Relaxed surfaces of Hf3Sb (I-4)

Miller indices refer to the conventional cell with roughly a = 11.2 Å, c = 5.7 Å. A slab's termination, or an adsorbate's site, needn't be the most stable one. Unless it was free, the lattice is the bulk crystal's, which may come from another functional.

A (110) slab with Sb2 beyond the crystal's formula (24 Hf and 10 Sb atoms), relaxed in r2SCAN:
34
Lattice="5.6636 0 0 2.8318 7.9218 0 0 0 32.4188" pbc="T T F"
Sb 2.304 3.515 7.926
Hf 5.584 3.688 9.361
Sb 4.234 6.155 9.409
Hf 7.069 6.362 9.379
Hf 1.552 1.075 9.682
Sb 4.388 1.22 10.069
Hf 2.646 3.828 10.889
Hf 5.969 5.412 12.046
Hf 2.824 7.101 11.967
Hf 5.943 2.431 12.366
Hf 2.821 0.794 12.475
Hf 2.607 4.156 13.786
Sb 4.447 6.539 14.267
Sb 4.145 1.923 14.815
Hf 7.265 6.963 14.866
Hf 1.314 1.342 15.258
Hf 5.761 4.2 15.442
Hf 2.929 3.722 16.977
Hf 4.146 6.58 17.161
Hf 4.433 0.958 17.553
Sb 6.976 5.999 17.604
Sb 1.615 1.383 18.152
Hf 5.439 3.766 18.633
Hf 5.653 7.127 19.944
Hf 3.111 5.491 20.052
Hf 3.137 2.51 20.373
Hf 5.656 0.82 20.452
Hf 5.478 4.094 21.529
Sb 7.22 6.702 22.349
Hf 4.384 6.847 22.736
Hf 4.238 1.559 23.04
Sb 1.402 1.766 23.01
Hf 2.752 4.234 23.058
Sb 5.135 4.407 24.493

A (110) slab with Hf2Sb4 beyond the crystal's formula (38 Hf and 16 Sb atoms), relaxed in r2SCAN:
54
Lattice="5.6636 0 0 0 15.8436 0 0 0 27.8655" pbc="T T F"
Sb 1.577 6.566 7.838
Sb 4.559 14.484 7.9
Hf 5.504 4.26 8.036
Sb 1.472 1.913 8.35
Sb 4.109 9.956 8.277
Hf 1.721 14.909 8.704
Hf 4.366 6.99 8.797
Hf 4.312 1.357 8.993
Hf 1.337 9.245 9.002
Hf 2.827 4.272 9.372
Hf 5.602 12.143 9.38
Hf 2.849 11.67 10.638
Hf 1.276 6.608 10.846
Hf 0.064 3.802 10.926
Hf 4.1 14.56 10.896
Hf 4.27 8.999 11.108
Hf 1.511 1.013 11.238
Sb 1.253 13.958 11.377
Sb 4.089 6.123 11.556
Sb 4.347 1.42 11.883
Sb 1.461 9.34 11.855
Hf 5.324 11.731 12.389
Hf 2.584 3.799 12.542
Hf 3.045 13.395 13.739
Hf 5.558 15.088 13.704
Hf 0.206 5.427 13.846
Hf 2.625 7.239 13.802
Hf 3.038 10.416 14.019
Hf 0.214 2.448 14.127
Hf 5.457 8.605 14.064
Hf 2.727 0.756 14.162
Hf 5.415 12.044 15.324
Hf 2.492 4.113 15.476
Sb 4.293 6.504 16.011
Sb 1.516 14.424 15.982
Sb 1.257 9.721 16.31
Sb 4.085 1.886 16.488
Hf 4.343 14.831 16.627
Hf 1.439 6.844 16.757
Hf 2.895 12.042 16.94
Hf 1.269 1.284 16.97
Hf 4.108 9.236 17.02
Hf 0.017 4.173 17.227
Hf 2.77 3.7 18.486
Hf 5.658 11.572 18.494
Hf 4.169 6.598 18.864
Hf 1.481 14.487 18.873
Hf 1.534 8.853 19.069
Hf 4.553 0.935 19.161
Sb 4.304 13.931 19.516
Sb 1.278 5.888 19.589
Hf 2.673 11.583 19.829
Sb 1.727 1.36 19.965
Sb 4.409 9.277 20.027

A (110) slab with HfSb3 beyond the crystal's formula (22 Hf and 10 Sb atoms), relaxed in r2SCAN:
32
Lattice="5.6636 0 0 2.8318 7.9218 0 0 0 29.2685" pbc="T T F"
Sb 3.111 6.566 7.27
Sb 6.176 3.944 8.15
Hf 1.477 1.318 8.163
Hf 5.8 6.703 8.277
Sb 4.247 1.445 8.401
Hf 3.248 4.196 9.178
Hf 3.025 7.15 10.242
Hf 2.884 0.746 10.841
Hf 6.176 5.379 10.785
Hf 5.94 2.427 10.876
Hf 2.818 4.173 12.189
Sb 4.524 6.597 12.728
Sb 4.227 1.914 13.251
Hf 7.374 6.972 13.283
Hf 1.403 1.379 13.669
Hf 5.881 4.206 13.851
Hf 3.049 3.716 15.417
Hf 4.234 6.543 15.599
Hf 4.542 0.95 15.986
Sb 7.058 6.008 16.018
Sb 1.693 1.325 16.541
Hf 5.65 3.748 17.079
Hf 3.108 5.495 18.393
Hf 5.716 7.176 18.427
Hf 3.345 2.543 18.483
Hf 5.857 0.772 19.027
Hf 6.08 3.726 20.09
Sb 7.079 6.477 20.867
Hf 2.968 1.219 20.992
Sb 3.344 3.978 21.119
Hf 4.309 6.604 21.106
Sb 5.943 1.356 21.998

A (110) slab with Sb2 beyond the crystal's formula (48 Hf and 18 Sb atoms), relaxed in r2SCAN:
66
Lattice="5.6636 0 0 0 15.8436 0 0 0 33.6211" pbc="T T F"
Sb 5.1 11.359 8.534
Sb 4.092 6.035 9.851
Hf 2.71 11.581 9.938
Sb 1.318 14.018 9.986
Hf 4.164 14.307 9.996
Hf 0.019 3.696 10.057
Hf 1.291 6.411 10.076
Hf 4.298 8.897 10.317
Hf 1.396 0.976 10.459
Sb 4.212 1.319 10.532
Sb 1.47 9.172 10.703
Hf 2.576 3.799 11.379
Hf 5.408 11.736 11.489
Hf 2.789 7.126 12.559
Hf 3.054 13.329 12.634
Hf 5.574 15.007 12.57
Hf 0.256 5.408 12.679
Hf 0.208 2.432 12.974
Hf 3.044 10.356 12.98
Hf 2.774 0.772 13.094
Hf 5.585 8.716 13.099
Hf 2.573 4.142 14.359
Hf 5.374 12.075 14.389
Sb 4.385 6.535 14.872
Sb 1.549 14.455 14.867
Sb 4.091 1.926 15.418
Sb 1.253 9.849 15.434
Hf 1.547 6.966 15.451
Hf 4.367 14.887 15.466
Hf 1.264 1.34 15.862
Hf 4.087 9.265 15.863
Hf 0.048 4.199 16.022
Hf 2.876 12.122 16.056
Hf 2.876 3.722 17.565
Hf 0.048 11.644 17.6
Hf 4.087 6.578 17.758
Hf 1.264 14.504 17.759
Hf 4.367 0.956 18.155
Sb 1.253 5.994 18.187
Hf 1.547 8.878 18.17
Sb 4.091 13.918 18.203
Sb 4.385 9.308 18.749
Sb 1.549 1.389 18.754
Hf 5.374 3.769 19.232
Hf 2.573 11.702 19.262
Hf 5.585 7.128 20.522
Hf 2.774 15.072 20.527
Hf 3.044 5.487 20.641
Hf 0.208 13.412 20.647
Hf 0.256 10.436 20.942
Hf 3.054 2.515 20.988
Hf 5.574 0.836 21.051
Hf 2.789 8.718 21.062
Hf 5.408 4.107 22.132
Hf 2.576 12.045 22.242
Sb 1.47 6.672 22.919
Sb 4.212 14.524 23.089
Hf 1.396 14.868 23.162
Hf 4.298 6.946 23.304
Hf 1.291 9.433 23.545
Hf 4.164 1.536 23.625
Sb 1.318 1.825 23.635
Hf 0.019 12.148 23.564
Hf 2.71 4.263 23.683
Sb 4.092 9.809 23.77
Sb 5.1 4.485 25.087

A (110) slab (24 Hf and 8 Sb atoms), relaxed in r2SCAN:
32
Lattice="5.6636 0 0 2.8318 7.9218 0 0 0 29.2685" pbc="T T F"
Sb 4.11 5.999 7.694
Hf 5.732 3.69 7.869
Hf 6.977 6.451 7.925
Hf 1.408 0.912 8.292
Sb 4.224 1.359 8.373
Hf 2.602 3.806 9.212
Hf 2.807 7.103 10.404
Hf 5.933 5.402 10.502
Hf 5.908 2.434 10.799
Hf 2.804 0.762 10.924
Hf 2.605 4.139 12.189
Sb 4.418 6.524 12.709
Sb 4.131 1.925 13.247
Hf 7.239 6.963 13.284
Hf 1.306 1.336 13.677
Hf 5.757 4.193 13.865
Hf 2.926 3.729 15.404
Hf 4.138 6.586 15.591
Hf 4.407 0.959 15.984
Sb 6.963 5.997 16.021
Sb 1.586 1.398 16.559
Hf 5.436 3.783 17.079
Hf 5.636 7.16 18.345
Hf 3.077 5.488 18.47
Hf 3.101 2.52 18.766
Hf 5.639 0.819 18.864
Hf 5.434 4.116 20.056
Sb 7.056 6.562 20.896
Hf 4.24 7.01 20.977
Hf 4.145 1.471 21.344
Hf 2.9 4.232 21.399
Sb 1.278 1.923 21.574
